Relaxed structures: Cu on CdTe(001)

The contact is strained to fit the semiconductor's face, in one or more orientations, and the learned potential PET-MAD chose the terminations. DFT then relaxed each cell, with the semiconductor's middle held.

A periodic cell with two interfaces (Cd28Cu103Te33), relaxed in r2SCAN:
164
Lattice="9.2781 0 0 0 9.2781 0 -1.5593 0.9981 38.8158" pbc="T T T"
Cd 2.32 2.32 0
Cd 6.959 2.32 0
Cd 2.32 6.959 0
Cd 6.959 6.959 0
Te 2.32 4.639 1.64
Te 6.959 4.639 1.64
Te 2.32 9.278 1.64
Te 6.959 9.278 1.64
Cd 0 4.639 3.28
Cd 4.639 4.639 3.28
Cd 0 9.278 3.28
Cd 4.639 9.278 3.28
Te 0 2.32 4.92
Te 4.639 2.32 4.92
Te 0 6.959 4.92
Te 4.639 6.959 4.92
Cd 2.332 2.33 6.545
Cd 2.32 6.919 6.541
Cd 6.963 2.228 6.592
Cd 6.964 7.014 6.58
Te 2.388 4.632 8.205
Te 7.022 4.63 8.216
Te 2.397 9.267 8.169
Te 6.54 9.257 8.222
Cd -0.204 8.993 9.139
Cd 4.712 5.028 9.841
Cd 0.062 4.402 9.852
Cd 2.677 9.332 11.068
Te 0.009 1.837 11.298
Te 0.677 6.898 11.254
Te 5.028 7.54 11.275
Te 4.256 2.573 11.374
Te 7.153 4.729 13.064
Cu 2.142 1.851 13.202
Cu 2.907 7.602 13.24
Cu 4.287 0.46 13.34
Cu 0.784 8.995 13.299
Cu 7.891 1.091 13.374
Cu 5.76 2.473 13.41
Cu 0.126 3.319 13.417
Cu 3.501 4.009 13.374
Cu 1.497 5.489 13.377
Cu 4.903 6.143 13.412
Cu 8.569 6.995 13.388
Cu 6.415 8.339 13.367
Cu 6.096 0.768 15.124
Cu 0.426 1.497 15.105
Cu 3.913 2.199 15.117
Cu 7.517 2.923 15.121
Cu 1.822 3.658 15.121
Cu 5.345 4.37 15.107
Cu -0.317 5.099 15.108
Cu 3.2 5.803 15.126
Cu 6.809 6.537 15.11
Cu 1.118 7.271 15.115
Cu 4.621 7.958 15.12
Cu 8.227 8.676 15.123
Cu 2.521 9.369 15.069
Cu 5.718 2.582 16.838
Cu 0.025 3.294 16.848
Cu 5.017 6.165 16.838
Cu 4.298 0.442 16.87
Cu 7.889 1.172 16.862
Cu 2.167 1.865 16.864
Cu 3.598 4.008 16.858
Cu 7.156 4.73 16.868
Cu 1.431 5.456 16.858
Cu 8.595 6.875 16.852
Cu 2.871 7.597 16.872
Cu 6.431 8.282 16.863
Cu 0.742 9.021 16.869
Cu 6.088 0.804 18.582
Cu 0.381 1.524 18.611
Cu 3.946 2.23 18.606
Cu 7.512 2.948 18.591
Cu 1.81 3.661 18.582
Cu 5.373 4.375 18.586
Cu -0.337 5.077 18.598
Cu 3.231 5.802 18.575
Cu 6.803 6.514 18.597
Cu 1.089 7.23 18.605
Cu 4.659 7.936 18.61
Cu 8.224 8.657 18.582
Cu 2.523 9.374 18.598
Cu 7.87 1.16 20.339
Cu 2.164 1.886 20.348
Cu 5.728 2.594 20.317
Cu 0.024 3.304 20.342
Cu 3.586 4.023 20.342
Cu 7.159 4.733 20.345
Cu 1.457 5.445 20.325
Cu 5.013 6.149 20.317
Cu -0.694 6.865 20.332
Cu 2.876 7.584 20.346
Cu 6.443 8.305 20.342
Cu 0.737 9.01 20.325
Cu 4.304 9.722 20.347
Cu 6.074 0.814 22.076
Cu 0.395 1.513 22.076
Cu 3.947 2.235 22.075
Cu 7.509 2.95 22.056
Cu 1.805 3.681 22.083
Cu 5.37 4.378 22.066
Cu -0.323 5.092 22.077
Cu 3.233 5.81 22.075
Cu 6.789 6.517 22.061
Cu 1.095 7.222 22.076
Cu 4.659 7.918 22.08
Cu 8.242 8.649 22.051
Cu 2.514 9.372 22.066
Cu 7.884 1.158 23.77
Cu 2.176 1.898 23.819
Cu 5.714 2.618 23.796
Cu 0.007 3.296 23.81
Cu 3.599 4.04 23.837
Cu 7.142 4.738 23.796
Cu 1.471 5.463 23.837
Cu 5.006 6.139 23.826
Cu -0.687 6.883 23.81
Cu 6.467 8.305 23.792
Cu 0.753 8.994 23.805
Cu 4.273 9.693 23.806
Cu 2.857 7.584 23.856
Cu 6.091 0.734 25.472
Cu 0.365 1.568 25.524
Cu 3.943 2.214 25.53
Cu 7.505 2.932 25.521
Cu -0.412 5.057 25.493
Cu 6.869 6.57 25.524
Cu 4.649 7.975 25.546
Cu 8.246 8.681 25.536
Cu 1.814 3.634 25.573
Cu 5.403 4.408 25.64
Cu 3.232 5.81 25.63
Cu 2.524 9.391 25.587
Cu 1.075 7.211 25.655
Te 5.798 2.311 27.425
Te 5.197 6.331 27.504
Te 0.642 9.214 27.531
Te 1.103 5.254 27.553
Cd 2.554 2.263 27.774
Cd 7.745 5.675 28.81
Cd 7.711 0.952 29.176
Cd 3.159 5.783 29.654
Te 3.126 3.15 30.535
Te 7.814 3.402 30.617
Te 3.06 8.339 30.587
Te 7.675 7.869 30.692
Cd 5.478 3.301 32.247
Cd 0.829 7.955 32.242
Cd 0.853 3.318 32.269
Cd 5.267 7.95 32.261
Te 0.76 0.998 33.895
Te 5.399 0.998 33.895
Te 0.76 5.637 33.895
Te 5.399 5.637 33.895
Cd 3.08 0.998 35.536
Cd 7.719 0.998 35.536
Cd 3.08 5.637 35.536
Cd 7.719 5.637 35.536
Te 3.08 3.318 37.176
Te 7.719 3.318 37.176
Te 3.08 7.957 37.176
Te 7.719 7.957 37.176

A periodic cell with two interfaces (Cd28Cu105Te32), relaxed in r2SCAN:
165
Lattice="9.2781 0 0 0 9.2781 0 -0.8672 3.7957 39.4505" pbc="T T T"
Cd 2.32 2.32 0
Cd 6.959 2.32 0
Cd 2.32 6.959 0
Cd 6.959 6.959 0
Te 2.32 4.639 1.64
Te 6.959 4.639 1.64
Te 2.32 9.278 1.64
Te 6.959 9.278 1.64
Cd 0 4.639 3.28
Cd 4.639 4.639 3.28
Cd 0 9.278 3.28
Cd 4.639 9.278 3.28
Te 0 2.32 4.92
Te 4.639 2.32 4.92
Te 0 6.959 4.92
Te 4.639 6.959 4.92
Cd 2.317 2.33 6.553
Cd 6.954 2.324 6.571
Cd 2.322 6.959 6.554
Cd 6.964 6.959 6.569
Te 2.318 4.645 8.191
Te 6.971 4.643 8.22
Te 2.317 9.285 8.181
Te 6.943 9.28 8.22
Cd 4.628 4.759 9.848
Cd 0.003 9.207 9.837
Cd 0.02 4.537 9.877
Cd 4.61 9.376 9.866
Te 0.575 2.216 11.477
Te 5.063 2.438 11.459
Te 8.905 6.882 11.468
Te 4.064 7.064 11.474
Cu 3.867 1.6 13.629
Cu 6.399 2.199 13.642
Cu 2.018 3.445 13.615
Cu 4.487 4.073 13.627
Cu 0.19 5.32 13.628
Cu 2.662 5.922 13.597
Cu 7.578 7.2 13.645
Cu 0.821 7.781 13.649
Cu 8.787 2.881 13.684
Cu 6.981 4.701 13.706
Cu 5.19 6.525 13.68
Cu 3.27 8.415 13.658
Cu 5.745 9.021 13.68
Cu 8.228 9.66 13.655
Cu 1.433 10.238 13.66
Cu 1.607 4.877 15.612
Cu 4.071 5.477 15.649
Cu 2.846 9.822 15.64
Cu 7.759 1.79 15.676
Cu 0.972 2.392 15.682
Cu 3.426 3.016 15.656
Cu 5.914 3.636 15.664
Cu 8.411 4.263 15.675
Cu 6.545 6.131 15.685
Cu -0.265 6.725 15.685
Cu 2.211 7.335 15.665
Cu 4.682 7.965 15.691
Cu 7.169 8.594 15.657
Cu 0.367 9.194 15.658
Cu 5.295 10.444 15.667
Cu 2.391 1.951 17.689
Cu 4.86 2.585 17.685
Cu 7.333 3.213 17.703
Cu 0.546 3.818 17.686
Cu 3.006 4.435 17.694
Cu 5.487 5.054 17.702
Cu 7.955 5.67 17.712
Cu 1.161 6.277 17.691
Cu 3.631 6.897 17.693
Cu 6.106 7.541 17.707
Cu 8.579 8.152 17.698
Cu 1.782 8.762 17.696
Cu 4.247 9.384 17.701
Cu 6.717 10.001 17.706
Cu -0.09 10.614 17.69
Cu 6.264 2.141 19.728
Cu 8.745 2.751 19.716
Cu 1.942 3.364 19.72
Cu 4.421 3.984 19.728
Cu 6.89 4.61 19.735
Cu 0.095 5.216 19.731
Cu 2.562 5.843 19.728
Cu 5.041 6.462 19.736
Cu 7.508 7.085 19.736
Cu 0.713 7.692 19.728
Cu 3.189 8.309 19.725
Cu 5.654 8.938 19.74
Cu 8.13 9.553 19.728
Cu 1.32 10.175 19.72
Cu 3.794 10.792 19.721
Cu 0.865 2.299 21.749
Cu 2.736 9.728 21.743
Cu 7.683 10.966 21.75
Cu 3.352 2.918 21.754
Cu 5.821 3.544 21.771
Cu 8.3 4.157 21.755
Cu 1.509 4.773 21.763
Cu 3.972 5.399 21.762
Cu 6.455 6.013 21.766
Cu -0.356 6.623 21.76
Cu 2.13 7.244 21.764
Cu 4.588 7.858 21.77
Cu 7.071 8.495 21.766
Cu 0.255 9.104 21.758
Cu 5.194 10.35 21.753
Cu 4.773 2.494 23.791
Cu 7.244 3.112 23.787
Cu 0.445 3.725 23.765
Cu 2.932 4.336 23.805
Cu 5.394 4.981 23.799
Cu 7.866 5.562 23.814
Cu 1.075 6.197 23.789
Cu 3.533 6.8 23.842
Cu 6.018 7.435 23.772
Cu 8.494 8.041 23.797
Cu 1.684 8.673 23.769
Cu 4.147 9.275 23.779
Cu 6.62 9.927 23.778
Cu -0.184 10.517 23.798
Cu 2.278 11.141 23.769
Cu 3.71 10.705 25.748
Cu 8.668 2.664 25.773
Cu 1.886 3.218 25.775
Cu 4.339 3.921 25.827
Cu 6.812 4.542 25.824
Cu -0.003 5.138 25.796
Cu 4.968 6.391 25.839
Cu 7.452 6.976 25.794
Cu 0.63 7.588 25.805
Cu 3.092 8.219 25.825
Cu 5.53 8.9 25.768
Cu 8.029 9.459 25.801
Cu 1.21 10.11 25.808
Cu 6.212 11.288 25.813
Cu 2.49 5.748 25.857
Te 5.982 3.352 27.995
Te 1.357 4.354 27.978
Te 6.204 7.843 27.977
Te 1.536 8.786 27.984
Cd 3.665 3.807 29.603
Cd 8.32 3.816 29.585
Cd 3.884 8.414 29.574
Cd 8.487 8.426 29.616
Te 3.773 10.741 31.23
Te 8.413 10.763 31.232
Te 3.772 6.116 31.261
Te 8.409 6.111 31.27
Cd 1.457 6.112 32.897
Cd 6.087 6.117 32.898
Cd 1.458 10.749 32.881
Cd 6.091 10.758 32.88
Te 1.452 3.796 34.53
Te 6.091 3.796 34.53
Te 1.452 8.435 34.53
Te 6.091 8.435 34.53
Cd 3.772 3.796 36.17
Cd 8.411 3.796 36.17
Cd 3.772 8.435 36.17
Cd 8.411 8.435 36.17
Te 3.772 6.115 37.81
Te 8.411 6.115 37.81
Te 3.772 10.754 37.81
Te 8.411 10.754 37.81

A periodic cell with two interfaces (Cd35Cu136Te41), relaxed in r2SCAN:
212
Lattice="4.6391 9.2781 0 -9.2781 4.6391 0 0.047 3.0681 39.3604" pbc="T T T"
Cd -2.32 2.32 0
Cd -6.959 6.959 0
Cd -2.32 6.959 0
Cd 2.319 6.959 0
Cd -2.32 11.598 0
Te -6.959 4.639 1.64
Te -2.32 4.639 1.64
Te -6.959 9.278 1.64
Te -2.319 9.278 1.64
Te 2.32 9.278 1.64
Cd -4.639 4.639 3.28
Cd 0 4.639 3.28
Cd -4.639 9.278 3.28
Cd 0 9.278 3.28
Cd -4.639 13.917 3.28
Te 0 2.32 4.92
Te -4.639 6.959 4.92
Te 0 6.959 4.92
Te -4.639 11.598 4.92
Te 0 11.598 4.92
Cd -2.319 2.26 6.516
Cd -6.96 6.883 6.536
Cd 2.327 6.963 6.537
Cd -2.319 7.09 6.541
Cd -2.323 11.58 6.566
Te -2.333 4.659 8.02
Te -6.954 9.241 8.118
Te -7.018 4.611 8.241
Te 2.316 9.265 8.191
Te -2.367 9.319 8.3
Cd -0.048 4.678 9.624
Cd -4.603 4.566 9.689
Cd -4.76 9.156 9.921
Cd 0.012 9.273 9.887
Cd -4.701 13.975 9.957
Te -5.71 11.545 11.435
Te 0.848 11.635 11.412
Te 0.18 2.503 11.483
Te -4.325 6.79 11.453
Te -0.246 6.862 11.488
Te -2.489 11.694 11.674
Cu -1.761 2.817 13.422
Cu -2.123 6.446 13.42
Cu -3.683 4.48 13.542
Cu -0.18 4.781 13.502
Cu 1.488 6.685 13.475
Cu -7.529 7.755 13.542
Cu -5.635 6.116 13.579
Cu -0.438 8.354 13.627
Cu 3.121 8.576 13.617
Cu -5.921 9.678 13.588
Cu -2.345 9.927 13.615
Cu 1.237 10.174 13.612
Cu -4.271 11.566 13.614
Cu -0.653 11.837 13.57
Cu -2.592 13.479 13.6
Cu -9.15 5.772 13.658
Cu -4.012 8.099 13.655
Cu -0.046 3.006 15.346
Cu -1.926 4.632 15.275
Cu 1.581 4.898 15.321
Cu -0.313 6.519 15.341
Cu -5.452 4.349 15.362
Cu -7.371 5.968 15.363
Cu -3.815 6.249 15.356
Cu -5.794 7.906 15.367
Cu -2.206 8.17 15.365
Cu 1.344 8.424 15.371
Cu -4.129 9.806 15.408
Cu -0.554 10.079 15.396
Cu 2.973 10.35 15.367
Cu -6.048 11.427 15.387
Cu -2.464 11.712 15.394
Cu 1.101 12.004 15.352
Cu -4.381 13.336 15.406
Cu -1.799 2.856 17.161
Cu -3.686 4.489 17.179
Cu -0.172 4.756 17.167
Cu -5.606 6.127 17.171
Cu -2.062 6.392 17.17
Cu 1.467 6.655 17.166
Cu -7.548 7.755 17.172
Cu -3.987 8.022 17.178
Cu -0.428 8.293 17.187
Cu 3.106 8.573 17.196
Cu -5.914 9.658 17.199
Cu -2.335 9.935 17.205
Cu 1.215 10.216 17.192
Cu -4.255 11.573 17.179
Cu -0.689 11.857 17.167
Cu -2.6 13.489 17.194
Cu -4.529 15.137 17.162
Cu -0.03 2.98 18.987
Cu -5.472 4.347 18.981
Cu -1.931 4.62 18.979
Cu 1.6 4.888 18.984
Cu -7.394 5.982 18.974
Cu -3.842 6.258 18.994
Cu -0.292 6.524 18.997
Cu -5.758 7.887 18.994
Cu -2.203 8.16 18.988
Cu 1.34 8.432 18.988
Cu -4.123 9.803 18.985
Cu -0.559 10.083 18.99
Cu 2.981 10.359 18.981
Cu -6.032 11.439 18.992
Cu -2.473 11.714 18.995
Cu 1.07 11.988 18.993
Cu -4.391 13.353 18.97
Cu -1.798 2.845 20.796
Cu -3.704 4.479 20.803
Cu -0.169 4.742 20.8
Cu -5.626 6.117 20.798
Cu -2.068 6.388 20.791
Cu 1.482 6.66 20.802
Cu -7.535 7.748 20.787
Cu -3.982 8.03 20.796
Cu -0.428 8.304 20.793
Cu 3.115 8.582 20.791
Cu -5.902 9.668 20.796
Cu -2.342 9.941 20.791
Cu 1.219 10.207 20.796
Cu -4.257 11.585 20.794
Cu -0.702 11.857 20.799
Cu -2.619 13.491 20.792
Cu -4.523 15.124 20.796
Cu -0.027 2.969 22.618
Cu -1.933 4.606 22.629
Cu -7.399 5.979 22.628
Cu -3.847 6.251 22.585
Cu -0.301 6.516 22.583
Cu -5.771 7.89 22.601
Cu -2.201 8.162 22.601
Cu 1.352 8.43 22.616
Cu -7.685 9.514 22.606
Cu -4.12 9.815 22.578
Cu -0.558 10.081 22.579
Cu 2.996 10.352 22.621
Cu -6.035 11.453 22.616
Cu -2.477 11.728 22.615
Cu 1.08 11.986 22.606
Cu -4.391 13.36 22.611
Cu -0.853 13.628 22.612
Cu -3.7 4.487 24.418
Cu -5.623 6.125 24.428
Cu -2.077 6.391 24.413
Cu 1.45 6.64 24.432
Cu -7.565 7.732 24.446
Cu -3.97 8.031 24.368
Cu -0.435 8.284 24.379
Cu -5.916 9.677 24.372
Cu -2.329 9.946 24.374
Cu 1.242 10.205 24.392
Cu -4.243 11.604 24.413
Cu -0.706 11.861 24.398
Cu -1.774 2.828 24.475
Cu -0.189 4.742 24.454
Cu 3.131 8.575 24.461
Cu -2.643 13.508 24.471
Cu -4.531 15.11 24.508
Cu -5.707 7.946 26.147
Cu -4.108 9.787 26.081
Cu -0.532 10.081 26.102
Cu -3.863 6.31 26.18
Cu -0.359 6.527 26.221
Cu -2.189 8.293 26.248
Cu 1.262 8.382 26.187
Cu -7.712 9.579 26.227
Cu -6.003 11.356 26.226
Cu 1.021 11.957 26.176
Cu -0.794 13.622 26.187
Cu -0.038 2.978 26.308
Cu -1.979 4.648 26.314
Cu -2.45 11.613 26.269
Cu -4.377 13.339 26.336
Cu -7.353 6.002 26.359
Cu 2.96 10.27 26.357
Te -2.317 6.635 28.249
Te -7.243 7.975 28.199
Te 2.814 8.28 28.221
Te 2.592 12.121 28.212
Te -2.27 13.326 28.265
Cd -0.273 8.79 28.397
Cd -4.161 10.988 28.375
Cd -4.731 7.565 29.652
Cd 0.101 12.421 29.686
Cd 0.006 3.071 30.378
Te 0.007 9.939 31.017
Te -4.554 10.033 31.027
Te 0.088 5.697 31.115
Te -4.601 14.389 31.178
Te -4.585 5.37 31.403
Cd -2.27 10.021 32.746
Cd -2.101 5.398 32.825
Cd -6.958 10.033 32.763
Cd 2.397 10.019 32.765
Cd -2.399 14.666 32.849
Te -6.912 7.707 34.44
Te -2.272 7.707 34.44
Te 2.367 7.707 34.44
Te -2.272 12.346 34.44
Te 2.367 12.346 34.44
Cd 0.047 3.068 36.08
Cd -4.592 7.707 36.08
Cd 0.047 7.707 36.08
Cd -4.592 12.346 36.08
Cd 0.047 12.346 36.08
Te -4.592 5.388 37.72
Te 0.047 5.388 37.72
Te -4.592 10.027 37.72
Te 0.047 10.027 37.72
Te -4.592 14.666 37.72

A periodic cell with two interfaces (Cd35Cu135Te40), relaxed in r2SCAN:
210
Lattice="4.6391 9.2781 0 -9.2781 4.6391 0 4.7965 2.289 39.3505" pbc="T T T"
Cd -2.32 2.32 0
Cd -6.959 6.959 0
Cd -2.32 6.959 0
Cd 2.319 6.959 0
Cd -2.32 11.598 0
Te -6.959 4.639 1.64
Te -2.32 4.639 1.64
Te 2.32 4.639 1.64
Te -2.319 9.278 1.64
Te 2.32 9.278 1.64
Cd -4.639 4.639 3.28
Cd 0 4.639 3.28
Cd -4.639 9.278 3.28
Cd 0 9.278 3.28
Cd 4.639 9.278 3.28
Te 0 2.319 4.92
Te -4.639 6.959 4.92
Te 0 6.959 4.92
Te -4.639 11.598 4.92
Te 0 11.598 4.92
Cd -6.954 7.175 6.5
Cd -2.291 11.514 6.521
Cd -2.317 2.235 6.61
Cd 2.301 6.859 6.581
Cd -2.302 7.051 6.595
Te -7.175 4.684 7.929
Te -2.244 4.644 8.197
Te 2.126 4.641 8.283
Te 2.063 9.194 8.254
Te -2.109 9.326 8.3
Cd -4.807 5.035 9.29
Cd -4.667 9.602 9.425
Cd 4.505 8.791 9.555
Cd 0.027 9.214 10.455
Cd -1.902 4.599 11.035
Te 0.716 6.406 11.149
Te -4.222 7.252 11.106
Te -0.196 1.842 11.225
Te -0.495 12.07 11.15
Te -4.547 11.498 11.713
Cu 2.465 7.442 13.031
Cu -0.074 8.052 13.027
Cu 0.378 10.459 13.039
Cu -2.219 11.043 13.019
Cu -3.633 3.651 13.093
Cu 1.788 4.989 13.146
Cu -3.086 6.061 13.118
Cu -2.544 8.52 13.081
Cu -5.022 9.152 13.088
Cu 5.317 9.301 13.09
Cu 2.853 9.971 13.075
Cu -1.49 13.49 13.148
Cu 1.282 2.547 13.167
Cu -1.224 3.158 13.192
Cu -0.666 5.577 13.178
Cu -5.592 6.649 13.161
Cu 1.398 8.988 14.825
Cu -1.092 9.52 14.823
Cu 2.752 3.525 14.902
Cu -2.177 4.614 14.914
Cu -4.621 5.149 14.928
Cu -7.075 5.668 14.902
Cu 3.314 5.96 14.924
Cu 0.872 6.542 14.9
Cu -1.597 7.08 14.923
Cu -4.048 7.621 14.911
Cu 3.812 8.41 14.903
Cu -3.519 10.06 14.898
Cu 4.36 10.856 14.922
Cu 1.887 11.422 14.921
Cu -0.565 11.961 14.887
Cu -3.018 12.517 14.923
Cu 0.307 4.054 14.958
Cu 1.25 2.54 16.722
Cu -1.22 3.099 16.714
Cu 1.802 5.016 16.738
Cu -0.65 5.571 16.71
Cu -3.117 6.114 16.719
Cu -5.576 6.657 16.718
Cu 4.79 6.918 16.719
Cu 2.334 7.476 16.704
Cu -0.105 8.038 16.694
Cu -2.559 8.568 16.739
Cu -5.014 9.103 16.71
Cu 5.319 9.375 16.704
Cu 2.862 9.924 16.731
Cu 0.404 10.463 16.703
Cu -2.033 11.01 16.701
Cu 0.952 12.925 16.713
Cu -1.491 13.469 16.734
Cu 2.751 3.517 18.518
Cu 0.289 4.054 18.523
Cu -2.166 4.605 18.511
Cu -4.624 5.155 18.529
Cu 3.295 5.972 18.53
Cu 0.835 6.517 18.53
Cu -1.607 7.064 18.519
Cu -4.072 7.606 18.534
Cu 3.834 8.425 18.53
Cu 1.378 8.971 18.526
Cu -1.072 9.519 18.532
Cu -3.531 10.062 18.536
Cu 6.832 10.324 18.519
Cu 4.376 10.88 18.532
Cu 1.914 11.426 18.521
Cu -0.532 11.973 18.534
Cu -2.992 12.514 18.525
Cu 1.25 2.556 20.329
Cu -1.219 3.1 20.335
Cu 1.792 5.009 20.343
Cu -0.67 5.553 20.337
Cu -3.114 6.111 20.335
Cu -5.586 6.652 20.331
Cu 4.79 6.925 20.342
Cu 2.339 7.464 20.335
Cu -0.121 8.009 20.34
Cu -2.57 8.558 20.345
Cu -5.034 9.101 20.34
Cu 5.337 9.384 20.34
Cu 2.873 9.928 20.345
Cu 0.427 10.48 20.344
Cu -2.035 11.025 20.334
Cu 0.975 12.936 20.339
Cu -1.489 13.478 20.346
Cu 0.286 4.05 22.138
Cu -4.62 5.16 22.137
Cu 3.842 8.427 22.142
Cu 1.374 8.965 22.137
Cu -1.07 9.522 22.136
Cu -3.538 10.062 22.14
Cu 4.379 10.884 22.149
Cu 2.75 3.506 22.161
Cu -2.166 4.605 22.173
Cu 3.294 5.957 22.152
Cu 0.833 6.503 22.15
Cu -1.616 7.052 22.161
Cu -4.077 7.604 22.151
Cu 6.83 10.343 22.16
Cu 1.922 11.438 22.162
Cu -0.529 11.985 22.152
Cu -2.99 12.53 22.152
Cu 2.338 7.451 23.931
Cu -2.57 8.578 23.937
Cu 2.873 9.911 23.936
Cu -2.034 11.036 23.932
Cu 1.227 2.534 23.985
Cu 4.263 4.471 24.019
Cu 1.802 4.983 23.966
Cu -0.655 5.542 23.998
Cu -3.11 6.092 23.983
Cu -5.564 6.675 23.983
Cu 4.791 6.924 23.97
Cu -0.104 8.023 23.969
Cu 5.321 9.377 24.019
Cu 0.408 10.465 23.967
Cu 3.414 12.397 23.984
Cu 0.96 12.949 23.999
Cu -1.498 13.506 23.964
Cu 0.305 4.032 25.739
Cu -1.554 7.117 25.672
Cu 3.827 8.426 25.747
Cu -3.521 10.063 25.748
Cu 1.854 11.372 25.671
Cu -0.003 14.456 25.736
Cu 2.767 3.545 25.779
Cu 3.314 5.952 25.777
Cu 0.854 6.462 25.758
Cu -4.016 7.625 25.799
Cu 6.269 7.895 25.775
Cu 1.371 8.943 25.764
Cu -1.064 9.546 25.766
Cu 6.815 10.303 25.779
Cu 4.319 10.865 25.797
Cu -0.549 12.028 25.757
Cu -2.169 4.605 25.955
Te 2.386 7.369 27.789
Te -2.07 11.121 27.79
Te -2.413 6.55 27.928
Te 2.741 11.937 27.92
Te 2.487 2.282 27.972
Cd -0.009 6.93 29.417
Cd 4.8 6.931 29.381
Cd 0.332 11.563 29.411
Cd -4.587 6.912 29.708
Cd 4.92 11.588 29.703
Te 0.162 9.248 31.087
Te 0.185 4.695 31.197
Te 4.804 4.674 31.153
Te 4.798 9.186 31.151
Te 0.138 13.798 31.195
Cd 2.504 4.619 32.815
Cd 2.451 9.238 32.78
Cd 7.099 9.236 32.813
Cd -2.126 9.257 32.78
Cd 2.48 13.886 32.798
Te -2.162 6.928 34.43
Te 2.477 6.928 34.43
Te -2.162 11.567 34.43
Te 2.477 11.567 34.43
Te 7.116 11.567 34.43
Cd -4.482 6.928 36.07
Cd 0.157 6.928 36.07
Cd 4.797 6.928 36.07
Cd 0.157 11.567 36.07
Cd 4.797 11.567 36.07
Te 0.157 4.609 37.71
Te 4.797 4.608 37.71
Te 0.157 9.248 37.71
Te 4.797 9.248 37.71
Te 0.157 13.887 37.71
